Relaxed structures from a DFT study of Sn on In's site in free-standing monolayer InSe

They can include metastable forms and reference structures, such as a clean host or a free molecule. Learned potentials proposed many of the starting structures, and made any amorphous part.

A slab (In71Se72Sn, charge +1), relaxed in rev-vdW-DF2:
144
Lattice="24.2958 0 0 -12.1479 21.0408 0 0 0 21" pbc="T T F"
Se 4.068 2.348 7.785
Se 8.107 2.338 7.82
Se 12.148 2.337 7.823
Se 16.19 2.337 7.821
Se 20.228 2.349 7.783
Se 0 2.39 7.822
Se 10.125 5.845 7.823
Se 14.172 5.845 7.823
Se -2.029 5.86 7.806
Se 2.029 5.861 7.805
Se 6.077 5.851 7.821
Se 18.219 5.852 7.821
Se -4.05 9.356 7.822
Se 0 9.356 7.82
Se 4.051 9.356 7.823
Se 8.098 9.352 7.822
Se 12.148 9.35 7.823
Se 16.198 9.352 7.823
Se -6.071 12.856 7.823
Se -2.024 12.859 7.822
Se 2.024 12.859 7.822
Se 6.071 12.855 7.823
Se 10.119 12.852 7.822
Se 14.177 12.852 7.821
Se 12.148 16.343 7.786
Se -8.089 16.355 7.808
Se -4.045 16.363 7.819
Se 0 16.364 7.822
Se 4.045 16.363 7.82
Se 8.086 16.353 7.806
Se -10.079 19.846 7.822
Se 10.079 19.847 7.824
Se -6.058 19.868 7.806
Se -2.02 19.87 7.823
Se 2.02 19.87 7.823
Se 6.058 19.867 7.806
In 0.001 0.001 8.89
In 4.099 0.026 9.084
In 8.112 0.002 9.111
In 12.148 0.002 9.117
In 16.183 0.001 9.111
In 20.194 0.029 9.083
In 2.076 3.538 9.082
In 6.092 3.517 9.103
In 10.131 3.511 9.115
In 14.166 3.511 9.115
In 18.203 3.517 9.103
In 22.219 3.537 9.084
In -4.057 7.025 9.111
In 0 7.023 9.103
In 4.058 7.025 9.111
In 8.106 7.018 9.114
In 12.148 7.013 9.115
In 16.19 7.018 9.114
In -2.025 10.525 9.113
In 2.025 10.525 9.113
In 6.076 10.519 9.117
In 10.123 10.512 9.115
In 14.173 10.512 9.115
In 18.22 10.519 9.117
In -8.093 14.015 9.111
In -4.046 14.025 9.114
In 0 14.027 9.114
In 4.046 14.024 9.114
In 8.093 14.014 9.112
In 12.148 14.005 9.105
In -6.065 17.529 9.102
In -2.021 17.532 9.113
In 2.021 17.532 9.114
In 6.065 17.528 9.103
In 10.121 17.475 9.084
In 14.172 17.476 9.087
Sn 0.002 -0.002 11.797
In 4.103 0.039 11.883
In 8.106 0.003 11.92
In 12.149 0.002 11.925
In 16.192 0.002 11.921
In 20.197 0.04 11.883
In 2.082 3.53 11.882
In 6.094 3.519 11.913
In 10.13 3.51 11.922
In 14.167 3.511 11.922
In 18.203 3.518 11.914
In 22.215 3.529 11.884
In -4.054 7.017 11.92
In 0.001 7.017 11.909
In 4.054 7.017 11.92
In 8.106 7.018 11.922
In 12.148 7.013 11.923
In 16.19 7.018 11.922
In -2.025 10.522 11.92
In 2.025 10.522 11.92
In 6.076 10.519 11.924
In 10.123 10.513 11.922
In 14.173 10.513 11.922
In 18.22 10.519 11.925
In -4.047 14.026 11.921
In 0 14.027 11.922
In 4.047 14.026 11.92
In 8.098 14.021 11.921
In 12.149 14.005 11.915
In 16.198 14.02 11.92
In -6.069 17.531 11.908
In -2.023 17.533 11.92
In 2.023 17.533 11.921
In 6.071 17.531 11.909
In 10.131 17.472 11.884
In 14.163 17.474 11.886
Se 0.001 2.28 13.102
Se -10.171 19.902 13.105
Se 10.173 19.901 13.102
Se 4.057 2.342 13.21
Se 8.099 2.338 13.21
Se 12.148 2.338 13.216
Se 16.197 2.338 13.21
Se 20.24 2.342 13.211
Se -2.016 5.829 13.204
Se 2.017 5.829 13.204
Se 6.075 5.845 13.209
Se 10.123 5.845 13.215
Se 14.173 5.845 13.215
Se 18.221 5.845 13.209
Se -4.046 9.348 13.213
Se 0 9.343 13.207
Se 4.047 9.348 13.212
Se 8.099 9.351 13.217
Se 12.148 9.351 13.214
Se 16.197 9.352 13.216
Se -6.075 12.862 13.212
Se -2.025 12.858 13.213
Se 2.025 12.858 13.213
Se 6.075 12.862 13.212
Se 10.123 12.858 13.21
Se 14.173 12.857 13.211
Se -8.107 16.38 13.204
Se -4.056 16.369 13.208
Se 0 16.365 13.212
Se 4.056 16.369 13.208
Se 8.107 16.379 13.206
Se 12.147 16.358 13.211
Se -6.089 19.871 13.205
Se -2.028 19.871 13.212
Se 2.029 19.871 13.213
Se 6.092 19.872 13.204

A slab (In71Se72Sn, net moment 1 μB), relaxed in rev-vdW-DF2:
144
Lattice="24.2958 0 0 -12.1479 21.0408 0 0 0 21" pbc="T T F"
Se 4.066 2.347 7.785
Se 8.108 2.339 7.82
Se 12.148 2.338 7.825
Se 16.189 2.339 7.82
Se 20.23 2.347 7.785
Se 0 2.401 7.793
Se 10.126 5.846 7.824
Se 14.171 5.846 7.825
Se -2.029 5.864 7.804
Se 2.03 5.864 7.805
Se 6.079 5.852 7.819
Se 18.217 5.852 7.819
Se 12.148 9.349 7.824
Se -4.05 9.358 7.82
Se 0.001 9.359 7.818
Se 4.051 9.358 7.821
Se 8.099 9.351 7.824
Se 16.198 9.351 7.824
Se -6.068 12.854 7.82
Se -2.022 12.859 7.821
Se 2.024 12.859 7.821
Se 6.069 12.853 7.822
Se 10.12 12.85 7.82
Se 14.177 12.85 7.819
Se 12.148 16.346 7.785
Se -8.083 16.351 7.803
Se -4.042 16.361 7.818
Se 0.001 16.364 7.822
Se 4.043 16.361 7.819
Se 8.084 16.35 7.805
Se -10.068 19.84 7.792
Se 10.066 19.839 7.789
Se -6.054 19.867 7.804
Se -2.017 19.87 7.821
Se 2.018 19.87 7.822
Se 6.054 19.866 7.805
In 24.294 -0.002 8.891
In 4.089 0.018 9.075
In 8.112 0.001 9.109
In 12.148 0.002 9.117
In 16.184 0.001 9.11
In 20.208 0.018 9.074
In 2.06 3.532 9.076
In 6.088 3.515 9.1
In 10.129 3.511 9.115
In 14.167 3.511 9.115
In 18.208 3.515 9.1
In 22.236 3.532 9.075
In -4.056 7.025 9.108
In 0 7.024 9.099
In 4.057 7.025 9.109
In 8.105 7.016 9.115
In 12.148 7.014 9.117
In 16.192 7.017 9.114
In -6.075 10.52 9.115
In -2.025 10.524 9.111
In 2.026 10.524 9.112
In 6.076 10.519 9.116
In 10.124 10.514 9.115
In 14.173 10.514 9.114
In -8.092 14.015 9.108
In -4.046 14.025 9.111
In 0.001 14.027 9.113
In 4.047 14.024 9.113
In 8.093 14.015 9.109
In 12.148 14.011 9.1
In -6.065 17.529 9.099
In -2.02 17.533 9.112
In 2.021 17.533 9.113
In 6.065 17.529 9.1
In 10.119 17.491 9.074
In 14.177 17.49 9.074
Sn 0.001 0.001 11.839
In 4.094 0.024 11.879
In 8.106 0 11.919
In 12.149 0.001 11.925
In 16.191 0 11.92
In 20.202 0.025 11.878
In 2.068 3.533 11.88
In 6.088 3.515 11.91
In 10.128 3.51 11.923
In 14.169 3.51 11.923
In 18.208 3.515 11.911
In 22.228 3.533 11.879
In -4.052 7.02 11.919
In 0 7.019 11.907
In 4.053 7.02 11.919
In 8.104 7.016 11.923
In 12.148 7.014 11.926
In 16.193 7.016 11.923
In -6.074 10.52 11.924
In -2.024 10.523 11.919
In 2.026 10.523 11.92
In 6.075 10.52 11.925
In 10.124 10.515 11.923
In 14.173 10.515 11.922
In -8.094 14.021 11.918
In -4.047 14.026 11.919
In 0.001 14.027 11.921
In 4.048 14.026 11.921
In 8.096 14.021 11.92
In 12.148 14.01 11.91
In -6.069 17.531 11.906
In -2.022 17.534 11.92
In 2.023 17.533 11.921
In 6.07 17.531 11.907
In 10.123 17.483 11.877
In 14.174 17.483 11.878
Se 0 2.319 13.128
Se -10.14 19.881 13.127
Se 10.141 19.882 13.125
Se 4.05 2.338 13.196
Se 8.097 2.338 13.206
Se 12.148 2.338 13.215
Se 16.199 2.339 13.208
Se 20.246 2.338 13.196
Se -2.018 5.837 13.201
Se 2.018 5.837 13.201
Se 6.074 5.843 13.206
Se 10.123 5.844 13.215
Se 14.173 5.845 13.215
Se 18.223 5.844 13.207
Se 0 9.346 13.205
Se -4.046 9.352 13.212
Se 4.048 9.352 13.212
Se 8.099 9.351 13.215
Se 12.149 9.352 13.215
Se 16.198 9.352 13.214
Se -6.072 12.86 13.212
Se -2.024 12.858 13.211
Se 2.025 12.858 13.212
Se 6.073 12.86 13.213
Se 10.125 12.859 13.207
Se 14.173 12.859 13.206
Se -8.102 16.375 13.201
Se -4.053 16.368 13.205
Se 0 16.365 13.212
Se 4.054 16.368 13.207
Se 8.103 16.375 13.202
Se 12.148 16.364 13.195
Se -6.084 19.87 13.201
Se -2.025 19.87 13.213
Se 2.026 19.87 13.214
Se 6.085 19.87 13.202

A slab (In71Se72Sn, charge -1), relaxed in rev-vdW-DF2:
144
Lattice="24.2958 0 0 -12.1479 21.0408 0 0 0 21" pbc="T T F"
Se -9.941 19.804 7.402
Se 9.938 19.803 7.395
Se -8.045 16.311 7.637
Se 8.045 16.311 7.636
Se 12.148 16.359 7.619
Se 8.086 2.345 7.744
Se 12.147 2.34 7.744
Se 16.208 2.346 7.743
Se 10.117 5.839 7.737
Se 14.178 5.84 7.736
Se -4.027 9.31 7.748
Se 4.027 9.31 7.748
Se 8.088 9.333 7.722
Se 12.148 9.336 7.707
Se 16.208 9.333 7.721
Se -6.048 12.821 7.698
Se -2.015 12.828 7.729
Se 2.015 12.828 7.729
Se 6.048 12.82 7.698
Se 10.113 12.837 7.666
Se 14.183 12.838 7.666
Se -4.022 16.348 7.693
Se 4.022 16.347 7.692
Se 0 16.353 7.718
Se -6.036 19.877 7.701
Se -2.014 19.873 7.722
Se 2.013 19.874 7.722
Se 6.035 19.877 7.699
Se 3.999 2.369 7.813
Se 20.296 2.37 7.811
Se 6.061 5.831 7.757
Se 18.234 5.832 7.755
Se 0 9.303 7.775
Se 0 2.155 7.917
Se -1.996 5.755 7.863
Se 1.995 5.754 7.864
In -10.086 17.583 8.827
In 10.086 17.583 8.824
In 12.148 14.035 8.924
In -8.144 20.987 8.931
In 8.143 20.987 8.927
In 10.115 3.504 9.029
In 14.18 3.504 9.029
In 8.088 7.004 9.028
In 12.148 7.01 9.015
In 16.207 7.004 9.027
In -6.057 10.498 9.009
In -2.019 10.499 9.04
In 2.019 10.499 9.04
In 6.057 10.498 9.009
In 10.121 10.519 8.984
In 14.175 10.519 8.984
In -8.085 14.007 8.961
In -4.044 14.016 8.993
In 0 14.017 9.013
In 4.044 14.016 8.993
In 8.085 14.007 8.961
In -6.065 17.523 8.954
In -2.022 17.531 9.003
In 2.022 17.531 9.002
In 6.065 17.523 8.952
In 12.144 20.543 8.963
In -4.043 21.037 9.016
In 0 21.036 9.024
In 4.042 21.037 9.015
In 6.058 3.496 9.056
In 18.237 3.496 9.055
In 0 6.984 9.118
In 4.031 6.977 9.063
In 20.264 6.977 9.062
In -1.943 3.403 9.194
In 1.941 3.403 9.196
In -10.143 17.606 11.64
In 10.145 17.609 11.638
In 20.291 0.001 11.749
In 12.148 14.046 11.727
In 4.007 -0.001 11.753
In 8.091 0.007 11.82
In 12.148 -0.001 11.83
In 16.206 0.007 11.819
In 10.117 3.507 11.836
In 14.178 3.507 11.836
In 8.097 7.016 11.834
In 12.148 7.018 11.821
In 16.199 7.017 11.834
In -6.081 10.543 11.814
In -2.029 10.537 11.847
In 2.029 10.537 11.847
In 6.081 10.544 11.815
In 10.127 10.535 11.791
In 14.169 10.535 11.791
In -4.058 14.041 11.801
In 0 14.039 11.819
In 4.059 14.042 11.8
In -8.108 14.052 11.766
In 8.11 14.053 11.766
In -6.088 17.538 11.76
In -2.03 17.541 11.81
In 2.031 17.541 11.809
In 6.089 17.539 11.759
Sn 0.008 0.296 11.906
In 6.061 3.511 11.859
In 18.234 3.512 11.858
In -4.061 7.045 11.865
In 0 7.045 11.922
In 4.061 7.045 11.866
In -1.948 3.541 12.021
In 1.947 3.541 12.023
Se 12.148 16.413 12.942
Se -8.144 16.402 13.008
Se 8.146 16.405 13.007
Se 4.056 2.299 13.13
Se 8.101 2.336 13.131
Se 12.148 2.339 13.119
Se 16.195 2.336 13.13
Se 20.238 2.3 13.128
Se 6.086 5.855 13.147
Se 10.128 5.851 13.119
Se 14.167 5.851 13.118
Se 18.209 5.855 13.146
Se -4.071 9.397 13.135
Se 4.071 9.398 13.136
Se 8.11 9.371 13.098
Se 12.148 9.368 13.089
Se 16.186 9.371 13.098
Se -6.094 12.889 13.084
Se -2.034 12.89 13.11
Se 2.035 12.89 13.11
Se 6.095 12.89 13.084
Se 10.138 12.885 13.052
Se 14.157 12.885 13.052
Se -4.069 16.381 13.081
Se 0.001 16.38 13.1
Se 4.07 16.382 13.08
Se -10.145 19.86 13.07
Se -6.107 19.872 13.054
Se -2.03 19.871 13.111
Se 2.032 19.871 13.11
Se 6.11 19.873 13.051
Se 10.152 19.867 13.063
Se -2.061 5.936 13.209
Se 2.06 5.936 13.21
Se 0 9.411 13.165
Se -0.002 2.687 13.604
